Relaxed structures: amorphous Hf52Y21Zr16Si11 oxide

A learned potential made each cell by melting and quenching, and DFT then relaxed it at 0 K.

A cell of the glass, with its volume free (Hf18O66Si4Y8Zr5), relaxed in r2SCAN+rVV10:
101
Lattice="10.8041 0 0 0 10.8041 0 0 0 10.8041" pbc="T T T"
O 3.229 0.651 0.045
O 1.313 3.055 0.322
Y 8.275 7.172 0.276
Zr 2.617 9.418 0.289
Hf 10.782 4.588 0.593
O 9.392 10.425 0.949
O 4.773 2.762 0.96
O 9.145 3.331 0.988
Y 3.031 4.325 1.037
O 0.761 8.536 1.12
O 5.692 0.3 1.277
O 0.972 0.411 1.342
O 9.962 6.244 1.553
Si 0.004 9.923 1.572
Hf 6.396 3.919 1.688
O 5.708 7.614 1.698
Hf 8.702 1.531 1.918
O 7.416 5.614 1.945
O 3.095 7.008 1.892
Hf 6.612 9.424 1.922
Hf 3.989 1.127 2.004
O 4.798 5.077 2.315
Si 4.617 6.697 2.44
O 8.261 8.25 2.372
O 3.104 10.034 2.351
O 1.167 4.937 2.488
Zr 1.053 7.003 2.519
O 7.154 2.44 2.803
O 2.674 2.45 2.799
O 10.179 2.027 3.103
O 7.905 10.763 3.132
O 10.753 9.742 3.159
Zr 8.556 6.383 3.393
O 5.566 9.789 3.643
Y 1.055 0.791 3.827
O 4.847 1.753 3.869
O 4.666 7.143 4.018
Y 0.013 3.893 4.126
O 10.452 7.09 4.057
Hf 3.7 9.079 4.1
O 2.026 7.808 4.244
O 8.75 4.63 4.314
Hf 6.536 0.808 4.428
Y 9.142 9.27 4.543
Hf 3.411 2.919 4.761
O 2.84 10.738 4.959
O 1.456 2.633 5.06
O 7.847 7.393 5.058
O 4.164 4.651 5.281
O 10.29 0.262 5.356
O 7.688 1.982 5.558
O 0.521 5.242 5.792
Hf 0.934 7.203 5.906
O 7.707 10.328 5.924
O 5.403 0.236 6.127
Zr 4.515 6.54 6.053
O 4.146 8.716 6.067
Y 7.737 4.024 6.196
O 3.583 2.037 6.567
O 9.94 8.087 6.609
Hf 9.163 0.99 6.709
O 6.378 5.797 6.72
O 2.672 6.445 6.769
Hf 3.321 10.454 6.872
O 9.835 2.929 6.952
Hf 8.07 7.189 7.044
O 1.664 9.202 6.992
Si 6.46 10.341 7.171
O 9.005 5.489 7.258
Hf 0.01 4.594 7.63
O 6.779 8.75 7.573
Si 3.049 2.628 8
O 9.834 10.354 8.015
O 2.03 3.931 8.106
O 0.608 6.589 8.101
O 7.255 3.302 8.221
O 7.342 0.455 8.27
O 4.554 6.895 8.282
O 2.23 1.247 8.416
O 4.998 10.23 8.364
Hf 0.361 8.708 8.509
O 4.397 2.836 8.876
Y 5.75 4.879 8.908
Hf 2.596 6.239 8.961
O 7.044 6.762 9.295
Hf 5.626 8.31 9.264
O 2.201 8.092 9.502
O 9.93 4.48 9.554
O 9.998 1.546 9.651
O 9.474 8.408 9.672
Zr 8.753 10.429 9.728
Hf 8.477 3.02 9.767
O 0.937 10.13 9.874
Y 5.456 1.164 9.985
O 3.975 5.268 10.133
Hf 1.164 1.296 10.199
O 6.898 4.092 10.6
O 7.118 9.208 10.597
O 7.675 1.352 10.735
O 1.461 5.68 10.654
O 4.428 8.914 10.684

A cell of the glass, with its volume free (Hf18O65Si4Y6Zr6), relaxed in r2SCAN+rVV10:
99
Lattice="10.7351 0 0 0 10.7351 0 0 0 10.7351" pbc="T T T"
O 5.948 7.846 0.227
Hf 8.149 7.423 0.348
Hf 8.529 1.196 0.475
O 2.77 3.187 0.457
O 0.086 1.788 0.655
O 3.107 8.302 0.722
Hf 8.84 4.322 0.754
Hf 3.048 6.336 0.786
Zr 4.16 1.668 0.942
O 7.35 5.599 1.17
O 1.163 5.757 1.153
Hf 5.933 9.708 1.152
O 2.645 0.286 1.279
Hf 1.086 3.636 1.526
O 6.061 0.965 1.82
O 9.55 7.454 1.779
O 7.604 8.893 1.801
O 9.36 0.031 1.935
O 4.286 5.273 1.863
Zr 0.663 0.227 2.005
O 8.238 2.713 1.993
O 10.092 4.613 2.426
Hf 5.99 5.647 2.696
O 0.647 8.989 2.708
O 4.983 9.198 2.785
Hf 0.341 6.746 2.9
O 0.728 2.158 2.976
O 4.073 2.167 2.959
O 2.447 6.955 3.014
Y 2.904 9.093 3.22
O 2.163 4.135 3.263
Hf 9.063 9.138 3.263
Zr 6.367 2.096 3.519
O 6.493 4.108 3.785
O 1.961 0.265 3.931
O 7.26 6.764 3.879
Y 9.532 3.114 4.063
Hf 2.459 2.32 4.217
O 4.83 6.298 4.314
O 9.837 7.651 4.391
O 7.97 1.67 4.537
Hf 2.917 5.62 4.579
O 7.601 9.641 4.576
O 10.041 10.653 4.64
Y 5.839 8.429 4.691
O 0.831 5.942 4.763
O 5.392 1.893 5.313
O 3.819 8.977 5.339
O 3.59 3.761 5.381
O 0.668 3.039 5.49
Hf 7.115 5.64 5.542
O 8.503 4.155 5.736
Hf 0.92 10.484 5.713
O 1.292 8.577 5.959
Y 8.295 0.22 6.206
O 2.46 1.148 6.215
Si 4.876 3.13 6.184
Hf 10.569 7.071 6.21
O 2.907 6.357 6.49
O 6.25 7.274 6.503
O 5.909 4.269 6.728
O 8.618 6.518 6.67
Si 0.456 3.607 6.982
O 9.402 9.032 6.976
Zr 3.251 8.182 7.077
O 0.121 5.183 7.223
O 0.258 0.329 7.538
Si 3.208 1.134 7.644
O 4.186 2.496 7.561
O 6.843 9.838 7.607
O 7.126 1.698 7.666
Hf 7.739 8.036 7.74
O 9.963 2.81 7.754
O 4.241 10.65 7.833
Y 7.912 3.601 7.926
O 1.624 3.378 8.111
O 0.127 7.421 8.35
O 1.978 9.135 8.451
O 4.52 7.962 8.734
Hf 5.974 0.544 8.815
Hf 10.525 9.449 8.805
O 2.392 1.14 9.092
O 6.967 6.638 9.085
Zr 0.363 1.87 9.313
Y 3.625 3.92 9.27
Zr 0.407 5.659 9.273
O 9.536 0.585 9.521
O 2.328 5.779 9.643
Si 5.467 7.001 9.618
O 8.76 8.588 9.561
O 5.114 2.32 9.991
O 8.23 2.993 10.109
O 4.719 5.665 10.088
O 9.333 5.922 10.245
Hf 2.729 9.785 10.177
O 7.126 0.023 10.392
O 0.058 3.875 10.36
O 4.618 10.56 10.505
O 0.752 9.959 10.609

A cell of the glass, with its volume free (Hf18O66Si3Y8Zr6), relaxed in r2SCAN+rVV10:
101
Lattice="10.8911 0 0 0 10.8911 0 0 0 10.8911" pbc="T T T"
O 10.361 5.454 0.331
O 6.187 9.726 0.314
Hf 4.522 10.714 0.304
Hf 10.162 7.551 0.435
Y 8.257 10.701 0.381
O 6.567 5.662 0.641
O 1.293 7.53 0.659
Hf 6.603 7.648 0.799
O 2.547 5.198 0.909
O 10.451 1.504 1.045
Hf 3.473 3.302 1.097
O 4.551 7.29 1.143
O 4.628 1.581 1.314
Y 8.246 4.543 1.271
O 7.711 2.436 1.542
O 10.431 9.246 1.55
Zr 1.629 9.501 1.503
O 8.646 6.917 1.775
Hf 0.858 5.076 2.049
O 3.468 10.413 1.987
Si 10.802 2.401 2.336
O 1.417 3.03 2.253
O 10.067 3.884 2.482
O 8.188 10.675 2.63
O 6.442 8.369 2.658
O 3.876 3.077 3.228
O 2.278 8.167 3.175
Hf 4.286 1.001 3.296
Hf 7.924 1.649 3.267
O 10.68 6.533 3.263
O 1.233 10.476 3.26
Si 9.032 6.886 3.405
Y 4.5 7.769 3.377
O 10.111 1.632 3.615
O 2.053 5.252 3.672
Y 10.094 10.064 3.832
O 6.136 1.141 4.043
O 8.078 5.731 4.032
O 8.846 8.288 4.13
O 4.664 5.756 4.231
O 4.481 9.931 4.229
Y 6.884 9.598 4.483
O 2.792 1.062 4.647
Hf 1.551 6.913 4.687
Hf 2.507 9.832 4.808
O 7.935 2.939 4.855
Hf 3.551 4.153 4.934
Zr 6.383 5.794 5.309
O 6.049 7.745 5.315
O 5.527 3.832 5.431
O 0.702 8.786 5.402
O 8.602 10.776 5.389
O 3.177 7.9 5.514
Y 9.888 2.728 5.712
O 1.163 3.512 5.783
Hf 6.546 2.327 6.236
O 0.3 6.344 6.228
O 0.041 0.93 6.299
O 2.541 5.535 6.275
Hf 2.003 1.547 6.469
O 5.732 0.562 6.625
O 3.477 2.95 6.738
Si 0.907 4.863 6.794
O 2.595 10.487 6.753
O 10.126 4.392 7.083
O 9.291 8.592 7.068
O 8.446 1.736 7.221
O 5.545 5.931 7.172
Zr 3.979 7.207 7.322
Hf 9.421 10.698 7.32
Hf 0.288 8.075 7.405
O 6.552 3.207 8.038
O 4.513 9.003 8.018
O 0.356 9.935 8.15
O 8.216 5.927 8.243
O 7.59 9.827 8.198
O 2.131 7.963 8.344
Zr 5.758 10.573 8.332
O 1.189 4.856 8.434
O 1.799 1.49 8.457
Hf 8.149 7.879 8.689
Hf 2.42 10.014 8.799
Y 3.053 3.602 8.856
Hf 9.881 4.989 9.049
Hf 8.082 2.294 9.14
O 3.816 5.985 9.094
O 10.24 7.217 9.2
O 4.046 0.389 9.336
O 10.159 2.983 9.343
Y 6.163 5.18 9.306
O 9.428 0.567 9.436
O 6.382 7.451 9.555
O 6.778 0.963 9.856
Zr 0.47 1.505 10.047
O 8.137 4.134 10.024
O 4.572 3.78 10.416
O 8.489 8.528 10.633
O 3.279 9.078 10.593
O 1.35 10.599 10.578
O 2.098 2.676 10.683
Zr 3.134 6.968 10.72

A cell of the glass, with its volume free (Hf18O66Si4Y8Zr5), relaxed in r2SCAN+rVV10:
101
Lattice="10.9628 0 0 0 10.9628 0 0 0 10.9628" pbc="T T T"
Zr 6.317 3.058 0.294
O 8.516 8.308 0.312
O 8.292 2.454 0.404
O 5.399 9.009 0.432
O 2.309 3.355 0.568
O 9.929 10.741 0.579
Hf 3.221 5.192 0.775
O 9.965 6.047 0.799
O 1.404 0.483 0.916
Si 9.875 7.678 0.876
Si 5.114 7.546 0.996
Hf 3.134 1.552 1.334
Zr 9.289 4.055 1.305
O 7.151 0.15 1.582
O 5.099 2.165 1.71
O 10.571 2.575 1.66
O 7.301 4.224 1.849
O 3.709 7.399 1.832
O 6.329 7.114 2.009
O 3.889 10.884 2.221
Y 7.583 9.011 2.314
O 10.061 8.037 2.44
Y 10.677 0.566 2.544
O 4.202 4.673 2.472
O 1.753 5.393 2.565
Zr 5.711 0.613 3.009
O 9.944 4.967 3.069
O 2.535 2.349 3.176
Y 6.101 5.323 3.276
Hf 0.372 6.66 3.289
Y 3.701 9.006 3.3
O 5.8 9.652 3.457
O 8.983 10.475 3.619
Hf 2.767 4.203 3.887
O 1.692 8.047 3.97
O 1.438 10.839 3.952
O 7.9 8.037 4.342
O 4.279 1.123 4.705
O 9.143 2.602 4.7
O 6.803 1.259 4.788
O 4.774 3.8 4.949
Hf 9.392 4.597 4.939
O 7.656 5.444 4.897
O 5.099 6.633 5.006
Hf 2.285 1.383 5.109
O 1.225 3.149 5.135
O 10.832 6.153 5.101
Hf 8.591 9.626 5.331
Hf 1.429 9.392 5.511
Si 8.129 1.75 5.613
O 3.56 9.607 5.611
O 10.428 9.03 5.666
O 2.576 5.137 5.764
Hf 6.867 7.203 5.882
Hf 5.259 2.083 6.199
O 6.194 9.154 6.154
O 1.13 0.239 6.445
O 8.874 0.48 6.356
Hf 4.49 5.248 6.39
Si 4.785 9.745 6.717
O 7.382 2.632 6.77
O 3.171 2.169 6.887
O 9.876 4.775 6.937
Zr 1.019 4.056 7.045
Y 10.495 7.197 7.037
O 8.384 8.101 7.042
O 6.374 5.769 7.203
O 1.561 8.28 7.209
O 5.107 0.299 7.308
O 10.755 2.516 7.509
O 5.016 3.609 7.717
Hf 10.556 0.499 7.794
O 1.034 5.937 8.119
O 4.325 8.926 8.068
O 3.947 6.08 8.194
Y 8.753 3.417 8.465
Zr 2.712 7.625 8.708
O 10.215 9.668 8.833
Hf 3.592 2.712 8.933
O 1.834 3.535 8.879
O 9.666 6.851 9.069
Hf 8.263 8.388 9.143
O 0.991 0.643 9.224
O 9.28 1.397 9.202
Hf 5.772 5.58 9.171
O 6.7 7.294 9.322
O 7.313 10.112 9.468
O 7.211 4.335 9.776
Y 5.051 10.411 9.759
Hf 0.175 5.916 9.984
O 2.468 9.158 9.975
O 6.291 1.419 10.121
O 3.623 1.195 10.237
O 10.241 4.106 10.199
O 4.558 3.995 10.322
Hf 0.707 10.025 10.423
Y 0.547 2.333 10.526
O 2.11 6.277 10.453
Hf 8.159 0.525 10.711
O 4.845 6.329 10.902
O 0.214 8.041 10.957

A cell of the glass, with its volume free (Hf18O65Si4Y6Zr6), relaxed in r2SCAN+rVV10:
99
Lattice="10.7785 0 0 0 10.7785 0 0 0 10.7785" pbc="T T T"
Y 7.357 10.357 0.004
O 7.693 2.269 0.231
O 1.787 9.228 0.252
O 6.506 4.392 0.422
Hf 5.513 6.228 0.392
O 4.951 2.275 0.493
O 1.552 3.725 1.017
O 1.731 6.575 0.974
O 7.418 6.995 1.033
O 10.165 0.474 1.213
Si 1.188 8.093 1.259
Hf 8.348 3.945 1.398
O 5.701 10.737 1.402
O 10.371 8.28 1.54
O 10.017 5.503 1.736
O 2.967 1.733 1.825
Hf 0.887 1.686 1.901
O 4.47 5.126 1.874
O 4.836 7.567 1.868
O 9.949 2.956 2.127
O 7.931 9.366 2.163
Hf 4.779 1.331 2.533
O 6.735 2.667 2.645
O 1.952 8.295 2.698
Hf 9.72 10.111 2.705
Hf 3.243 6.598 2.797
Y 8.806 7.09 2.838
O 7.56 5.162 2.873
Y 5.78 9.231 2.955
Hf 5.741 4.34 3.301
Zr 0.006 4.461 3.399
O 0.95 10.776 3.361
O 3.924 10.493 3.527
O 1.891 5.299 3.695
O 1.27 2.829 3.83
O 4.333 2.936 3.913
O 9.24 0.788 3.997
O 6.306 0.563 4.11
O 9.59 8.64 4.277
Hf 2.396 9.527 4.347
Hf 7.77 2.051 4.373
O 4.401 5.485 4.39
O 9.859 5.937 4.42
O 3.681 7.866 4.433
O 9.442 3.379 4.762
Hf 2.845 3.949 4.907
O 6.802 3.872 5.087
O 6.062 8.738 5.136
Y 0.273 1.341 5.347
Hf 5.185 6.952 5.58
O 1.051 8.102 5.699
Si 10.31 8.67 5.718
O 2.097 0.01 5.894
Zr 8.689 4.998 5.867
O 7.172 6.458 5.864
Zr 6.108 10.708 6.069
O 2.161 2.539 6.222
O 10.234 10.211 6.249
O 7.391 1.624 6.286
O 4.853 1.708 6.571
O 2.264 5.154 6.606
Hf 6.132 3.266 7.009
O 4.863 4.808 6.973
O 9.669 7.851 7.026
O 10.446 5.057 7.054
O 7.594 9.864 7.082
O 4.442 10.047 7.101
Hf 3.174 0.951 7.3
O 10.461 2.15 7.313
O 7.944 4.082 7.499
O 4.949 7.399 7.461
Hf 0.746 6.742 7.595
Y 7.147 7.875 7.728
Zr 1.108 3.56 7.76
O 2.477 7.566 8.134
Hf 9.397 10.076 8.142
Zr 3.658 5.716 8.416
O 2.749 2.461 8.71
Zr 4.106 8.853 8.804
Y 8.949 2.744 8.927
O 6.215 2.719 8.961
O 1.709 5.23 9.008
O 0.377 10.173 9.025
O 2.926 10.554 9.099
O 8.5 0.641 9.183
O 6.97 6.385 9.319
O 8.564 8.695 9.445
O 10.556 6.733 9.491
O 5.908 9.302 9.46
O 0.173 3.365 9.579
O 4.26 7.098 9.924
O 4.112 4.524 10.009
Si 1.557 10.504 10.03
Hf 8.612 6.812 10.246
O 9.046 4.727 10.414
Si 6.243 2.92 10.544
O 1.551 1.175 10.742
Hf 3.047 2.856 10.72
Hf 0.429 5.065 10.666

A cell of the glass, with its volume free (Hf18O66Si4Y8Zr5), relaxed in r2SCAN+rVV10:
101
Lattice="10.8831 0 0 0 10.8831 0 0 0 10.8831" pbc="T T T"
O 0.45 5.884 0.13
O 5.949 1.722 0.241
Zr 8.068 2.372 0.23
O 3.019 6.925 0.421
Hf 1.2 7.889 0.369
Y 4.74 3.499 0.666
O 7.13 4.019 0.823
O 6.887 7.087 0.841
Y 4.838 8.19 0.795
O 3.143 1.452 0.899
O 5.024 10.273 0.877
O 2.596 4.362 1.002
Hf 1.545 0.306 1.062
O 10.256 10.437 1.097
O 7.858 0.655 1.329
O 10.267 7.881 1.279
Si 9.225 9.104 1.297
O 9.544 2.515 1.72
O 5.06 5.402 1.754
O 1.929 9.266 1.781
Y 10.797 4.471 1.907
Hf 5.879 0.783 2.079
Hf 7.101 5.469 2.194
Hf 3.09 5.853 2.355
O 9.115 5.671 2.46
Zr 9.395 0.696 2.708
O 1.152 6.308 2.685
O 5.091 2.572 2.781
O 8.813 9.292 2.843
O 0.863 0.981 2.897
O 4.101 7.609 2.913
Y 10.236 7.411 3.469
O 4.715 10.729 3.517
O 7.418 0.719 3.708
O 7.478 3.946 3.886
O 6.796 6.663 3.922
Y 2.966 9.221 3.941
O 3.746 5.076 4.08
O 0.385 3.781 4.186
O 0.741 8.858 4.334
O 9.771 1.494 4.556
Hf 4.63 3.312 4.693
Hf 0.976 1.873 4.754
Hf 4.84 6.8 4.845
Zr 6.025 10.584 5.038
Hf 8.014 2.338 5.067
O 2.864 2.458 5.121
O 5.034 8.785 5.196
Hf 7.819 5.489 5.293
O 9.742 6.236 5.269
O 2.884 7.414 5.323
O 6.061 1.973 5.414
O 5.745 5.007 5.587
O 1.344 0.018 5.731
Si 0.39 9.583 5.721
O 9.653 9.76 5.727
Hf 10.872 4.644 6.035
O 8.818 3.827 6.19
O 7.136 9.247 6.411
O 4.93 0.009 6.616
O 7.943 0.745 6.643
O 1.767 5.233 6.625
O 0.465 2.71 6.814
Si 8.48 10.085 6.816
O 4.625 3.358 6.875
O 4.802 6.914 7.026
O 0.802 8.656 7.025
O 7.406 6.016 7.169
Hf 2.715 6.927 7.278
Y 2.702 3.016 7.631
Zr 5.296 9.091 7.645
Hf 5.483 5.026 7.725
Y 5.94 1.676 7.766
O 10.18 5.392 7.872
O 3.297 8.903 7.865
O 10.839 0.312 8.162
O 6.946 3.542 8.19
O 8.923 9.423 8.227
O 2.79 0.913 8.394
Y 10.28 7.501 8.405
Hf 1.745 10.151 8.459
O 3.558 5.274 8.583
Zr 8.384 4.874 8.668
Hf 10.682 2.27 8.861
O 1.552 6.996 9.033
O 5.541 10.677 8.965
O 1.316 3.532 9.308
O 8.668 1.304 9.405
O 4.365 2.61 9.41
O 5.924 8.1 9.521
O 6.377 5.56 9.572
O 8.534 6.786 9.594
O 0.295 9.071 9.805
Hf 9.643 10.516 9.84
O 9.42 3.591 9.9
Hf 2.063 5.214 10.069
Si 6.993 7.008 10.084
Hf 4.16 0.67 10.155
O 2.597 10.081 10.325
O 0.389 1.144 10.449
O 8.371 9.228 10.84
